Relaxed structures from a DFT study of Si substituting for Al at the metastable form of the Σ5 (310)[001] symmetric tilt grain boundary in θ-CuAl2

They can include metastable forms and reference structures, such as a clean host or a free molecule. Learned potentials proposed many of the starting structures, and made any amorphous part.

A periodic cell (Al63Cu32Si), relaxed in r2SCAN:
96
Lattice="12.0028 0 0 0 12.0028 0 0 0 9.5995" pbc="T T T"
Al 8.05 0.959 0
Al 9.927 5.065 -0.001
Al 2.058 6.975 -0.001
Al 8.038 6.971 -0.001
Al 5.048 8.049 0
Al 11.062 8.036 0
Al 3.97 11.04 0
Cu 0.003 0.018 1.192
Cu 6.002 0.009 1.2
Cu 2.959 3.01 1.188
Cu 9.021 3.004 1.194
Cu 0.009 5.961 1.19
Cu 6.006 6.006 1.2
Cu 3.005 9.006 1.202
Cu 9.012 9.004 1.199
Al 3.949 0.96 2.397
Al 9.971 0.969 2.385
Al 0.949 2.031 2.433
Al 6.952 2.054 2.393
Al 11.033 3.948 2.433
Al 5.029 3.961 2.392
Al 2.032 5.032 2.38
Al 8.046 5.047 2.402
Al 3.95 6.949 2.4
Al 9.965 6.953 2.398
Al 0.959 8.031 2.394
Al 6.961 8.051 2.401
Al 5.049 9.961 2.402
Al 11.058 9.951 2.392
Al 2.045 11.046 2.401
Al 8.052 11.055 2.401
Cu 6 0.004 3.599
Cu 2.994 3.002 3.596
Cu 8.986 2.995 3.599
Cu 0.002 5.994 3.598
Cu 5.998 6.003 3.598
Cu 3.002 8.998 3.599
Cu 9.007 9.003 3.598
Cu 11.997 11.987 3.598
Al 2.043 0.946 4.799
Al 8.043 0.953 4.8
Al 5.036 2.049 4.799
Al 11.037 2.033 4.798
Al 0.944 3.944 4.799
Al 6.946 3.954 4.798
Al 3.952 5.047 4.796
Al 9.951 5.045 4.799
Al 2.044 6.952 4.799
Al 8.047 6.957 4.798
Al 11.051 8.038 4.8
Al 5.052 8.053 4.8
Al 0.952 9.946 4.798
Al 6.96 9.96 4.798
Al 3.955 11.048 4.8
Al 9.957 11.044 4.798
Cu 6.001 0.004 5.999
Cu 2.992 3.004 6
Cu 8.984 2.997 5.998
Cu 0.003 5.992 6.002
Cu 5.998 6.002 5.999
Cu 3.001 8.998 6
Cu 9.005 9.002 5.998
Cu 11.999 11.985 5.997
Al 3.95 0.961 7.198
Al 9.969 0.967 7.209
Al 0.949 2.029 7.161
Al 6.951 2.054 7.206
Al 11.033 3.949 7.164
Al 5.029 3.961 7.204
Al 2.031 5.033 7.222
Al 8.047 5.048 7.197
Al 3.947 6.948 7.198
Al 9.964 6.951 7.199
Al 0.96 8.031 7.204
Al 6.961 8.051 7.196
Al 5.049 9.961 7.196
Al 11.057 9.95 7.203
Al 2.044 11.047 7.196
Al 8.052 11.054 7.197
Cu 0.001 0.02 8.402
Cu 6.002 0.01 8.399
Cu 2.96 3.009 8.408
Cu 9.022 3.003 8.403
Cu 0.009 5.961 8.41
Cu 6.005 6.007 8.396
Cu 3.006 9.006 8.398
Cu 9.013 9.002 8.398
Al 2.063 0.924 9.597
Al 5.032 2.058 9.598
Al 11.145 2.145 9.598
Si 0.959 3.959 9.598
Al 6.96 3.958 9.598
Al 3.974 5.059 9.597
Al 0.958 9.961 9.597
Al 6.96 9.961 9.597
Al 9.962 11.052 9.598

A periodic cell (Al111Cu56Si), relaxed in r2SCAN with the first 24 atoms held:
168
Lattice="9.5995 0 0 -2.3999 9.4891 0 0 0 26.8257" pbc="T T T"
Al 3.6 2.923 0.104
Al 8.4 2.923 0.104
Al -1.199 8.609 0.603
Al 3.6 8.609 0.603
Al 1.2 2.203 1.254
Al 6 2.203 1.254
Cu 0.021 4.552 1.333
Cu 2.38 4.552 1.333
Cu 4.82 4.552 1.333
Cu 7.179 4.552 1.333
Al 3.6 0.436 1.421
Al 8.4 0.436 1.421
Al 1.2 6.786 1.358
Al 6 6.786 1.358
Al 1.2 6.831 25.486
Al 6 6.831 25.486
Al 1.2 3.562 25.773
Al 6 3.562 25.773
Cu 0.025 1.041 26.032
Cu 2.376 1.041 26.032
Cu 4.824 1.041 26.032
Cu 7.175 1.041 26.032
Al -1.199 5.928 26.422
Al 3.6 5.928 26.422
Al 3.588 2.861 2.877
Al 8.388 2.861 2.876
Al -1.202 6.092 2.894
Al 3.599 6.094 2.893
Cu -0.005 8.315 2.978
Cu 2.395 8.309 2.979
Cu 4.796 8.316 2.975
Cu 7.195 8.311 2.982
Al 1.188 0.974 3.525
Al 5.985 0.972 3.526
Al 1.19 4.266 3.554
Al 5.99 4.268 3.554
Al 1.183 6.716 4.644
Al 5.986 6.718 4.641
Al 3.587 0.322 4.72
Al 8.387 0.324 4.718
Cu -0.022 2.594 5.059
Cu 2.383 2.589 5.062
Cu 4.778 2.594 5.059
Cu 7.183 2.591 5.059
Al -1.221 4.843 5.304
Al 3.58 4.842 5.304
Al -1.213 8.024 5.289
Al 3.586 8.02 5.283
Al 5.97 0.928 6.548
Al 1.17 0.933 6.562
Al 1.175 4.178 6.657
Al 5.976 4.174 6.66
Cu -0.027 6.399 6.917
Cu 2.372 6.406 6.914
Cu 4.774 6.403 6.909
Cu 7.171 6.407 6.906
Al 1.162 8.643 7.145
Al 5.971 8.642 7.144
Al 3.574 2.354 7.281
Al 8.37 2.357 7.282
Al 3.562 4.761 8.503
Al 8.365 4.764 8.504
Al -1.234 7.99 8.479
Al 3.565 7.99 8.475
Cu -0.039 0.712 8.797
Cu 2.365 0.714 8.799
Cu 4.759 0.701 8.775
Cu 7.168 0.705 8.769
Al 1.162 2.96 9.036
Al 5.963 2.958 9.05
Al 1.166 6.112 9.169
Al 5.967 6.11 9.163
Al 3.579 2.211 10.446
Al 8.341 2.208 10.446
Al 1.147 8.562 10.363
Al 5.978 8.557 10.357
Cu -0.04 4.449 10.786
Cu 2.357 4.451 10.788
Cu 4.748 4.464 10.767
Cu 7.167 4.457 10.766
Al -1.255 6.785 10.824
Al 3.58 6.792 10.824
Al 5.965 0.356 10.943
Al 1.157 0.455 11.001
Si 1.152 2.713 12.035
Al 5.952 2.676 12.106
Al 5.963 5.953 12.338
Al 1.154 6.064 12.277
Cu 4.783 8.431 12.617
Cu -0.02 8.475 12.622
Cu 2.339 8.457 12.627
Cu 7.139 8.457 12.619
Al 3.492 3.51 13.018
Al 8.415 3.513 13.018
Al 3.548 6.546 13.499
Al -1.232 6.56 13.501
Al 3.595 0.871 14.03
Al 8.33 0.857 14.024
Al 1.162 2.695 14.646
Cu -0.019 4.938 14.75
Cu 4.777 4.922 14.722
Cu 7.139 4.928 14.719
Al 1.156 7.276 14.668
Al 5.958 7.273 14.659
Al 5.962 2.694 14.792
Cu 2.337 4.937 14.756
Al -1.239 9.045 14.831
Al 3.559 9.04 14.842
Al 3.562 3.391 16.294
Al 8.36 3.392 16.288
Al -1.229 6.626 16.276
Al 3.573 6.62 16.279
Cu -0.028 1.19 16.355
Cu 2.359 1.187 16.358
Cu 4.764 1.176 16.399
Cu 7.168 1.167 16.392
Al 5.968 5.223 16.949
Al 1.168 8.522 16.928
Al 5.974 8.518 16.926
Al 1.165 5.23 16.966
Al 1.177 2.771 18.04
Al 5.976 2.772 18.045
Al -1.229 9.171 18.108
Al 3.571 9.162 18.127
Cu -0.024 6.904 18.466
Cu 2.382 6.895 18.464
Cu 4.777 6.897 18.463
Cu 7.181 6.894 18.458
Al 3.572 1.469 18.685
Al 8.379 1.467 18.681
Al 3.589 4.648 18.705
Al 8.382 4.647 18.7
Al 1.193 8.564 19.955
Al 5.99 8.562 19.953
Al 1.182 5.317 20.068
Al 5.985 5.317 20.071
Cu -0.009 3.083 20.303
Cu 2.391 3.091 20.309
Cu 4.792 3.085 20.31
Cu 7.19 3.09 20.31
Al 1.2 0.853 20.531
Al 5.997 0.853 20.54
Al -1.21 7.138 20.683
Al 3.592 7.139 20.684
Al 3.595 1.506 21.882
Al 8.397 1.507 21.881
Al 3.601 4.725 21.9
Al 8.402 4.725 21.897
Cu -0.007 8.787 22.174
Cu 2.405 8.789 22.18
Cu 4.793 8.787 22.177
Cu 7.205 8.791 22.177
Al 1.201 6.539 22.459
Al 6 6.539 22.459
Al 1.197 3.38 22.563
Al 5.998 3.381 22.566
Al 1.201 0.95 23.759
Al 6.001 0.949 23.759
Al -1.196 7.295 23.865
Al 3.604 7.296 23.869
Al 3.603 2.708 24.241
Al 8.404 2.71 24.241
Cu -0.003 5.029 24.166
Cu 2.41 5.026 24.166
Cu 4.796 5.029 24.168
Cu 7.21 5.028 24.165
Al 1.198 9.152 24.339
Al 5.998 9.151 24.339

A periodic cell (Al111Cu56Si), relaxed in r2SCAN with the first 24 atoms held:
168
Lattice="9.5995 0 0 -2.3999 9.4891 0 0 0 26.8257" pbc="T T T"
Al 3.6 2.923 0.104
Al 8.4 2.923 0.104
Al -1.199 8.609 0.603
Al 3.6 8.609 0.603
Al 1.2 2.203 1.254
Al 6 2.203 1.254
Cu 0.021 4.552 1.333
Cu 2.38 4.552 1.333
Cu 4.82 4.552 1.333
Cu 7.179 4.552 1.333
Al 3.6 0.436 1.421
Al 8.4 0.436 1.421
Al 1.2 6.786 1.358
Al 6 6.786 1.358
Al 1.2 6.831 25.486
Al 6 6.831 25.486
Al 1.2 3.562 25.773
Al 6 3.562 25.773
Cu 0.025 1.041 26.032
Cu 2.376 1.041 26.032
Cu 4.824 1.041 26.032
Cu 7.175 1.041 26.032
Al -1.199 5.928 26.422
Al 3.6 5.928 26.422
Al 3.588 2.857 2.877
Al 8.388 2.856 2.877
Al -1.202 6.094 2.888
Al 3.598 6.095 2.89
Cu -0.005 8.315 2.977
Cu 2.394 8.309 2.981
Cu 4.794 8.316 2.974
Cu 7.194 8.31 2.981
Al 1.185 0.972 3.523
Al 5.984 0.971 3.526
Al 1.189 4.258 3.553
Al 5.989 4.261 3.551
Al 1.186 6.713 4.634
Al 5.981 6.715 4.634
Al 3.584 0.318 4.726
Al 8.387 0.317 4.724
Cu -0.023 2.582 5.064
Cu 2.381 2.581 5.066
Cu 4.776 2.592 5.059
Cu 7.18 2.585 5.059
Al -1.222 4.834 5.293
Al 3.579 4.841 5.298
Al -1.214 8.023 5.282
Al 3.585 8.026 5.283
Al 1.169 0.923 6.572
Al 5.966 0.928 6.56
Al 1.176 4.18 6.64
Al 5.973 4.174 6.651
Cu -0.026 6.394 6.894
Cu 2.372 6.41 6.904
Cu 4.772 6.405 6.904
Cu 7.17 6.398 6.889
Al 1.158 8.639 7.153
Al 5.973 8.639 7.154
Al 3.569 2.346 7.284
Al 8.37 2.345 7.283
Al 3.567 4.765 8.488
Al 8.359 4.763 8.484
Al -1.235 7.962 8.462
Al 3.564 7.988 8.476
Cu -0.031 0.703 8.825
Cu 2.354 0.704 8.823
Cu 4.751 0.7 8.787
Cu 7.169 0.704 8.782
Al 1.163 2.98 9.015
Al 5.957 2.971 9.038
Al 1.161 6.108 9.156
Al 5.97 6.134 9.153
Al 8.311 2.243 10.412
Al 3.599 2.251 10.413
Al 1.139 8.548 10.356
Al 5.985 8.559 10.362
Cu -0.044 4.428 10.756
Cu 2.358 4.441 10.757
Cu 4.75 4.501 10.753
Cu 7.159 4.479 10.75
Al -1.22 6.752 10.816
Al 3.546 6.791 10.828
Si 1.163 0.33 10.934
Al 5.956 0.37 10.95
Al 1.151 2.556 12.025
Al 5.942 2.7 12.087
Al 5.968 5.98 12.33
Al 1.153 5.906 12.367
Cu -0.024 8.502 12.597
Cu 2.333 8.451 12.614
Cu 4.789 8.466 12.615
Cu 7.147 8.514 12.607
Al 3.516 3.563 12.994
Al 8.38 3.564 12.992
Al -1.24 6.609 13.508
Al 3.562 6.579 13.511
Al 3.576 0.889 14.028
Al 8.36 0.895 14.034
Al 1.164 2.71 14.733
Cu 2.341 4.948 14.742
Cu 4.779 4.939 14.73
Cu -0.019 4.958 14.722
Cu 7.14 4.959 14.718
Al 1.161 7.307 14.657
Al 5.956 7.304 14.659
Al 5.967 2.718 14.78
Al -1.237 9.07 14.847
Al 3.564 9.059 14.835
Al 3.564 3.409 16.305
Al 8.367 3.419 16.293
Al -1.225 6.642 16.275
Al 3.572 6.638 16.279
Cu -0.027 1.203 16.39
Cu 2.369 1.193 16.384
Cu 4.771 1.192 16.386
Cu 7.171 1.19 16.384
Al 5.97 5.237 16.949
Al 1.175 8.531 16.93
Al 5.977 8.534 16.931
Al 1.166 5.243 16.954
Al 1.18 2.791 18.048
Al 5.979 2.786 18.045
Al -1.224 9.178 18.123
Al 3.575 9.176 18.123
Cu -0.021 6.912 18.464
Cu 2.384 6.906 18.463
Cu 4.78 6.91 18.462
Cu 7.183 6.905 18.458
Al 3.579 1.479 18.689
Al 8.379 1.478 18.689
Al 3.587 4.661 18.709
Al 8.387 4.659 18.706
Al 1.194 8.57 19.956
Al 5.993 8.569 19.956
Al 1.185 5.325 20.067
Al 5.985 5.327 20.068
Cu -0.008 3.093 20.31
Cu 2.392 3.1 20.314
Cu 4.793 3.093 20.31
Cu 7.191 3.099 20.311
Al 1.2 0.862 20.542
Al 5.998 0.861 20.541
Al -1.208 7.145 20.683
Al 3.593 7.145 20.684
Al 3.598 1.512 21.884
Al 8.397 1.512 21.884
Al -1.197 4.733 21.9
Al 3.602 4.734 21.901
Cu -0.006 8.792 22.176
Cu 2.406 8.794 22.18
Cu 4.793 8.792 22.177
Cu 7.206 8.795 22.179
Al 1.202 6.543 22.46
Al 6.001 6.544 22.46
Al 1.198 3.385 22.567
Al 5.997 3.385 22.567
Al 1.201 0.953 23.759
Al 6.001 0.952 23.759
Al -1.195 7.3 23.868
Al 3.604 7.299 23.869
Al 3.604 2.712 24.242
Al 8.404 2.711 24.242
Cu -0.003 5.031 24.167
Cu 2.41 5.03 24.167
Cu 4.796 5.031 24.168
Cu 7.21 5.03 24.166
Al 1.199 9.152 24.34
Al 5.999 9.152 24.34

A periodic cell (Al111Cu56Si), relaxed in r2SCAN with the first 24 atoms held:
168
Lattice="9.5995 0 0 -2.3999 9.4891 0 0 0 26.8257" pbc="T T T"
Al 3.6 2.923 0.104
Al 8.4 2.923 0.104
Al -1.199 8.609 0.603
Al 3.6 8.609 0.603
Al 1.2 2.203 1.254
Al 6 2.203 1.254
Cu 0.021 4.552 1.333
Cu 2.38 4.552 1.333
Cu 4.82 4.552 1.333
Cu 7.179 4.552 1.333
Al 3.6 0.436 1.421
Al 8.4 0.436 1.421
Al 1.2 6.786 1.358
Al 6 6.786 1.358
Al 1.2 6.831 25.486
Al 6 6.831 25.486
Al 1.2 3.562 25.773
Al 6 3.562 25.773
Cu 0.025 1.041 26.032
Cu 2.376 1.041 26.032
Cu 4.824 1.041 26.032
Cu 7.175 1.041 26.032
Al -1.199 5.928 26.422
Al 3.6 5.928 26.422
Al 3.588 2.859 2.875
Al 8.388 2.858 2.875
Al -1.203 6.093 2.891
Al 3.597 6.092 2.892
Cu -0.004 8.313 2.974
Cu 2.395 8.308 2.979
Cu 4.795 8.313 2.975
Cu 7.195 8.308 2.979
Al 1.187 0.97 3.524
Al 5.987 0.97 3.524
Al 1.191 4.261 3.553
Al 5.99 4.263 3.554
Al 1.185 6.714 4.638
Al 5.985 6.714 4.64
Al 3.587 0.319 4.717
Al 8.387 0.319 4.718
Cu -0.022 2.59 5.059
Cu 2.383 2.585 5.059
Cu 4.778 2.59 5.058
Cu 7.183 2.586 5.06
Al -1.221 4.837 5.301
Al 3.58 4.837 5.301
Al -1.213 8.016 5.283
Al 3.587 8.017 5.283
Al 1.17 0.923 6.552
Al 5.969 0.923 6.551
Al 1.175 4.164 6.667
Al 5.975 4.164 6.668
Cu -0.027 6.393 6.906
Cu 2.372 6.398 6.903
Cu 4.773 6.393 6.907
Cu 7.172 6.399 6.905
Al 1.166 8.629 7.137
Al 5.966 8.629 7.139
Al 3.571 2.345 7.28
Al 8.371 2.345 7.281
Al 3.565 4.757 8.495
Al 8.361 4.758 8.494
Al -1.235 7.971 8.487
Al 3.565 7.973 8.483
Cu -0.044 0.691 8.779
Cu 2.369 0.695 8.773
Cu 4.757 0.694 8.775
Cu 7.169 0.695 8.775
Al 1.161 2.94 9.057
Al 5.961 2.943 9.06
Al 1.165 6.098 9.157
Al 5.966 6.102 9.16
Al 1.164 8.525 10.343
Al 5.962 8.527 10.356
Al 3.558 2.183 10.47
Al 8.356 2.178 10.479
Cu -0.051 4.452 10.754
Cu 2.366 4.451 10.755
Cu 4.751 4.46 10.76
Cu 7.161 4.456 10.759
Al 1.162 0.333 10.938
Al 5.964 0.337 10.936
Al -1.242 6.769 10.855
Al 3.567 6.771 10.85
Al 1.147 2.653 12.087
Al 5.951 2.653 12.085
Al 1.158 5.88 12.388
Al 5.961 5.88 12.429
Cu -0.01 8.428 12.603
Cu 2.338 8.439 12.607
Cu 4.792 8.448 12.632
Cu 7.133 8.444 12.638
Al 3.559 3.583 13.002
Al 8.34 3.608 12.991
Al 3.564 6.584 13.543
Al -1.245 6.584 13.554
Al 8.371 0.939 13.941
Al 3.568 0.902 13.978
Cu -0.021 4.919 14.746
Cu 2.337 4.928 14.74
Al 1.16 7.281 14.664
Al 5.956 7.335 14.75
Al 1.165 2.692 14.778
Al 5.961 2.708 14.779
Cu 4.783 4.953 14.763
Cu 7.137 4.95 14.774
Al -1.194 9.074 14.797
Al 3.524 9.07 14.799
Al 3.562 3.387 16.307
Al 8.364 3.375 16.315
Al -1.19 6.615 16.286
Al 3.532 6.609 16.282
Cu -0.042 1.138 16.376
Cu 7.177 1.134 16.366
Cu 2.366 1.166 16.387
Cu 4.769 1.17 16.386
Al 1.171 8.518 16.938
Si 5.97 8.528 16.933
Al 1.166 5.21 16.97
Al 5.966 5.173 16.986
Al 1.17 2.756 18.048
Al 5.983 2.733 18.056
Al -1.27 9.157 18.104
Al 3.611 9.159 18.104
Cu 4.787 6.923 18.432
Cu 7.17 6.916 18.431
Cu -0.026 6.907 18.468
Cu 2.384 6.904 18.464
Al 3.575 1.465 18.693
Al 8.38 1.48 18.711
Al 3.583 4.655 18.708
Al 8.386 4.657 18.712
Al 1.192 8.567 19.956
Al 5.991 8.568 19.976
Al 1.186 5.325 20.071
Al 5.981 5.335 20.062
Cu -0.008 3.095 20.32
Cu 2.388 3.091 20.311
Cu 4.791 3.092 20.308
Cu 7.188 3.108 20.322
Al 1.192 0.851 20.528
Al 6.002 0.854 20.526
Al -1.22 7.153 20.675
Al 3.598 7.151 20.674
Al 3.595 1.512 21.884
Al 8.394 1.513 21.887
Al -1.2 4.742 21.901
Al 3.599 4.738 21.894
Cu -0.009 8.792 22.173
Cu 2.404 8.795 22.174
Cu 4.79 8.794 22.186
Cu 7.205 8.797 22.189
Al 1.2 6.543 22.46
Al 5.998 6.545 22.459
Al 1.198 3.387 22.568
Al 5.995 3.388 22.568
Al 1.201 0.952 23.761
Al 5.998 0.952 23.761
Al -1.195 7.3 23.869
Al 3.6 7.3 23.869
Al 3.602 2.714 24.243
Al 8.402 2.714 24.242
Cu -0.005 5.032 24.169
Cu 2.409 5.03 24.165
Cu 4.795 5.032 24.165
Cu 7.209 5.032 24.166
Al 1.199 9.151 24.338
Al 5.998 9.152 24.345

A periodic cell (Al111Cu56Si), relaxed in r2SCAN with the first 24 atoms held:
168
Lattice="9.5995 0 0 -2.3999 9.4891 0 0 0 26.8257" pbc="T T T"
Al 3.6 2.923 0.104
Al 8.4 2.923 0.104
Al -1.199 8.609 0.603
Al 3.6 8.609 0.603
Al 1.2 2.203 1.254
Al 6 2.203 1.254
Cu 0.021 4.552 1.333
Cu 2.38 4.552 1.333
Cu 4.82 4.552 1.333
Cu 7.179 4.552 1.333
Al 3.6 0.436 1.421
Al 8.4 0.436 1.421
Al 1.2 6.786 1.358
Al 6 6.786 1.358
Al 1.2 6.831 25.486
Al 6 6.831 25.486
Al 1.2 3.562 25.773
Al 6 3.562 25.773
Cu 0.025 1.041 26.032
Cu 2.376 1.041 26.032
Cu 4.824 1.041 26.032
Cu 7.175 1.041 26.032
Al -1.199 5.928 26.422
Al 3.6 5.928 26.422
Al 3.588 2.859 2.874
Al 8.385 2.858 2.877
Al -1.203 6.091 2.89
Al 3.597 6.093 2.889
Cu -0.004 8.312 2.974
Cu 2.394 8.307 2.978
Cu 4.794 8.312 2.97
Cu 7.195 8.305 2.974
Al 1.187 0.968 3.52
Al 5.983 0.971 3.521
Al 1.189 4.256 3.551
Al 5.989 4.26 3.557
Al 1.183 6.709 4.631
Al 5.982 6.717 4.642
Al 3.586 0.317 4.717
Al 8.386 0.325 4.694
Cu -0.024 2.586 5.062
Cu 2.38 2.583 5.058
Cu 4.775 2.589 5.058
Cu 7.18 2.582 5.065
Al 3.584 4.836 5.299
Al 8.37 4.835 5.299
Al -1.216 8.012 5.279
Al 3.585 8.012 5.279
Al 1.166 0.918 6.549
Al 5.963 0.917 6.548
Al 1.172 4.155 6.666
Al 5.975 4.163 6.667
Cu -0.029 6.38 6.888
Cu 2.37 6.383 6.885
Cu 4.776 6.396 6.926
Cu 7.163 6.403 6.923
Al 1.164 8.621 7.126
Al 5.961 8.633 7.09
Al 3.567 2.348 7.279
Al 8.366 2.338 7.286
Al 3.574 4.771 8.494
Al 8.344 4.771 8.494
Al -1.201 7.964 8.461
Al 3.526 7.964 8.462
Cu -0.059 0.658 8.78
Cu 2.361 0.696 8.77
Cu 4.754 0.692 8.768
Cu 7.175 0.66 8.774
Al 1.148 2.932 9.056
Al 5.964 2.935 9.052
Al 1.162 6.085 9.142
Al 5.961 6.274 9.228
Al 1.159 8.526 10.336
Al 3.561 2.209 10.433
Si 5.956 8.582 10.397
Al 8.342 2.217 10.452
Cu -0.055 4.452 10.75
Cu 4.75 4.486 10.731
Cu 7.152 4.496 10.73
Cu 2.357 4.435 10.751
Al -1.189 6.769 10.835
Al 3.502 6.759 10.835
Al 1.135 0.325 10.916
Al 5.976 0.331 10.913
Al 1.129 2.637 12.079
Al 5.953 2.654 12.053
Al 1.156 5.84 12.417
Al 5.952 5.741 12.489
Cu -0.018 8.461 12.605
Cu 2.334 8.463 12.606
Cu 4.789 8.451 12.582
Cu 7.126 8.455 12.593
Al 3.549 3.589 12.993
Al 8.338 3.612 12.996
Al -1.247 6.595 13.524
Al 3.559 6.596 13.525
Al 3.563 0.902 14.005
Al 8.368 0.92 14.012
Cu 2.336 4.958 14.748
Al 1.155 7.32 14.658
Al 5.954 7.328 14.652
Al 1.164 2.721 14.771
Al 5.964 2.721 14.755
Cu -0.021 4.958 14.75
Cu 4.774 4.954 14.755
Cu 7.139 4.963 14.765
Al -1.243 9.082 14.816
Al 3.565 9.082 14.81
Al 3.562 3.41 16.307
Al 8.362 3.412 16.309
Al -1.229 6.661 16.285
Al 3.571 6.656 16.283
Cu -0.031 1.197 16.387
Cu 2.369 1.19 16.381
Cu 4.769 1.194 16.38
Cu 7.167 1.191 16.378
Al 1.173 8.533 16.935
Al 5.974 8.536 16.936
Al 1.167 5.245 16.967
Al 5.965 5.242 16.974
Al 1.177 2.786 18.049
Al 5.977 2.783 18.05
Al -1.226 9.182 18.126
Al 3.572 9.183 18.124
Cu -0.022 6.916 18.47
Cu 2.382 6.911 18.465
Cu 4.777 6.918 18.469
Cu 7.181 6.912 18.468
Al 3.577 1.481 18.689
Al 8.376 1.481 18.69
Al 3.584 4.664 18.711
Al 8.385 4.664 18.713
Al 1.193 8.575 19.959
Al 5.992 8.575 19.959
Al 1.184 5.329 20.071
Al 5.983 5.329 20.071
Cu -0.009 3.096 20.313
Cu 2.39 3.102 20.315
Cu 4.79 3.096 20.312
Cu 7.189 3.102 20.316
Al 1.198 0.865 20.543
Al 5.997 0.865 20.543
Al -1.209 7.147 20.688
Al 3.589 7.148 20.686
Al 3.596 1.513 21.884
Al 8.394 1.514 21.885
Al 3.6 4.736 21.903
Al 8.4 4.735 21.903
Cu -0.007 8.795 22.178
Cu 2.405 8.797 22.181
Cu 4.793 8.794 22.178
Cu 7.205 8.798 22.181
Al 1.201 6.547 22.463
Al 6 6.546 22.463
Al 1.197 3.386 22.569
Al 5.996 3.386 22.569
Al 1.201 0.955 23.76
Al 6.001 0.954 23.76
Al -1.197 7.3 23.867
Al 3.604 7.3 23.868
Al 3.602 2.712 24.243
Al 8.402 2.713 24.243
Cu -0.004 5.032 24.169
Cu 2.409 5.031 24.168
Cu 4.795 5.032 24.169
Cu 7.209 5.031 24.168
Al 1.198 9.152 24.341
Al 5.998 9.152 24.341
